Relaxed structures: In4Sn

In In4Sn, a fraction x of the Sn atoms was replaced by Pb. Every composition used one cell of 10 atoms with 2 of these sites, and the atoms and the lattice relaxed.

In4Sn (C2/m), relaxed in r2SCAN (our DFT code):
{"group": "C2/m", "cell": {"a": 5.606, "b": 3.463, "c": 13.692, "beta": 91.65}, "sites": [["In", "4i", 0.0805, 0.5, 0.7997], ["In", "4i", 0.22, 0, 0.6004], ["Sn", "2a", 0, 0, 0]]}

In4Sn (C2/m), relaxed in PBEsol (our DFT code):
{"group": "C2/m", "cell": {"a": 5.547, "b": 3.441, "c": 13.516, "beta": 91.44}, "sites": [["In", "4i", 0.0919, 0.5, 0.7996], ["In", "4i", 0.2158, 0, 0.6003], ["Sn", "2a", 0, 0, 0]]}

In4Sn (C2/m), relaxed in SG4 (VASP):
{"group": "C2/m", "cell": {"a": 5.532, "b": 3.434, "c": 13.457, "beta": 91.87}, "sites": [["In", "4i", 0.0937, 0.5, 0.7998], ["In", "4i", 0.2099, 0, 0.6003], ["Sn", "2a", 0, 0, 0]]}

In4Sn (C2/m), relaxed in HSE12 (our DFT code):
{"group": "C2/m", "cell": {"a": 5.614, "b": 3.471, "c": 13.696, "beta": 91.34}, "sites": [["In", "4i", 0.0857, 0.5, 0.8006], ["In", "4i", 0.2197, 0, 0.6007], ["Sn", "2a", 0, 0, 0]]}

In4Sn (C2/m), relaxed in HSE06 (our DFT code):
{"group": "C2/m", "cell": {"a": 5.629, "b": 3.475, "c": 13.729, "beta": 91.48}, "sites": [["In", "4i", 0.0891, 0.5, 0.8008], ["In", "4i", 0.2207, 0, 0.6008], ["Sn", "2a", 0, 0, 0]]}

In4Sn (C2/m), relaxed in LDA (CP2K):
{"group": "C2/m", "cell": {"a": 5.494, "b": 3.419, "c": 13.362, "beta": 91.86}, "sites": [["In", "4i", 0.0929, 0.5, 0.7991], ["In", "4i", 0.2124, 0, 0.6001], ["Sn", "2a", 0, 0, 0]]}

In8SnPb (C2/m), relaxed in PBEsol (our DFT code) (doubtful: two programs disagree under PBEsol):
{"group": "C2/m", "cell": {"a": 27.471, "b": 3.485, "c": 5.554, "beta": 99.58}, "sites": [["In", "4i", 0.1007, 0, 0.6869], ["In", "4i", 0.1032, 0.5, 0.1917], ["In", "4i", 0.2003, 0.5, 0.9066], ["In", "4i", 0.2008, 0, 0.4091], ["Pb", "2a", 0, 0, 0], ["Sn", "2d", 0, 0.5, 0.5]]}

In8SnPb (C2/m), relaxed in SG4 (VASP):
{"group": "C2/m", "cell": {"a": 27.629, "b": 3.455, "c": 5.539, "beta": 100.57}, "sites": [["In", "4i", 0.1006, 0, 0.6743], ["In", "4i", 0.1034, 0.5, 0.1788], ["In", "4i", 0.2004, 0.5, 0.9065], ["In", "4i", 0.2009, 0, 0.4094], ["Pb", "2a", 0, 0, 0], ["Sn", "2d", 0, 0.5, 0.5]]}

In8SnPb (C2/m), relaxed in HSE12 (our DFT code):
{"group": "C2/m", "cell": {"a": 28.182, "b": 3.493, "c": 5.613, "beta": 100.8}, "sites": [["In", "4i", 0.0999, 0, 0.6568], ["In", "4i", 0.1035, 0.5, 0.1612], ["In", "4i", 0.2004, 0.5, 0.9135], ["In", "4i", 0.2008, 0, 0.4175], ["Pb", "2a", 0, 0, 0], ["Sn", "2d", 0, 0.5, 0.5]]}

In8SnPb (C2/m), relaxed in HSE06 (our DFT code):
{"group": "C2/m", "cell": {"a": 28.219, "b": 3.499, "c": 5.625, "beta": 100.65}, "sites": [["In", "4i", 0.0999, 0, 0.6603], ["In", "4i", 0.1034, 0.5, 0.1646], ["In", "4i", 0.2004, 0.5, 0.9132], ["In", "4i", 0.2007, 0, 0.417], ["Pb", "2a", 0, 0, 0], ["Sn", "2d", 0, 0.5, 0.5]]}

In8SnPb (C2/m), relaxed in LDA (CP2K):
{"group": "C2/m", "cell": {"a": 27.526, "b": 3.424, "c": 5.492, "beta": 101.07}, "sites": [["In", "4i", 0.1007, 0, 0.6537], ["In", "4i", 0.1036, 0.5, 0.1571], ["In", "4i", 0.2006, 0.5, 0.9102], ["In", "4i", 0.2008, 0, 0.4137], ["Pb", "2a", 0, 0, 0], ["Sn", "2d", 0, 0.5, 0.5]]}

In4Pb (C2/m), relaxed in r2SCAN (our DFT code):
{"group": "C2/m", "cell": {"a": 5.644, "b": 3.513, "c": 13.842, "beta": 90.56}, "sites": [["In", "4i", 0.0546, 0.5, 0.7925], ["In", "4i", 0.2266, 0, 0.5977], ["Pb", "2a", 0, 0, 0]]}

In4Pb (C2/m), relaxed in PBEsol (our DFT code):
{"group": "C2/m", "cell": {"a": 5.575, "b": 3.512, "c": 13.592, "beta": 92.48}, "sites": [["In", "4i", 0.0941, 0.5, 0.7933], ["In", "4i", 0.2109, 0, 0.5979], ["Pb", "2a", 0, 0, 0]]}

In4Pb (C2/m), relaxed in SG4 (VASP):
{"group": "C2/m", "cell": {"a": 5.565, "b": 3.481, "c": 13.623, "beta": 91.39}, "sites": [["In", "4i", 0.0776, 0.5, 0.7933], ["In", "4i", 0.2091, 0, 0.5979], ["Pb", "2a", 0, 0, 0]]}

In4Pb (C2/m), relaxed in HSE12 (our DFT code):
{"group": "C2/m", "cell": {"a": 5.645, "b": 3.512, "c": 13.898, "beta": 91.08}, "sites": [["In", "4i", 0.0696, 0.5, 0.794], ["In", "4i", 0.2211, 0, 0.598], ["Pb", "2a", 0, 0, 0]]}

In4Pb (C2/m), relaxed in HSE06 (our DFT code):
{"group": "C2/m", "cell": {"a": 5.655, "b": 3.522, "c": 13.917, "beta": 91.13}, "sites": [["In", "4i", 0.0707, 0.5, 0.7941], ["In", "4i", 0.2206, 0, 0.5981], ["Pb", "2a", 0, 0, 0]]}

In4Pb (C2/m), relaxed in LDA (CP2K):
{"group": "C2/m", "cell": {"a": 5.514, "b": 3.441, "c": 13.54, "beta": 90.74}, "sites": [["In", "4i", 0.0664, 0.5, 0.7938], ["In", "4i", 0.2186, 0, 0.5982], ["Pb", "2a", 0, 0, 0]]}
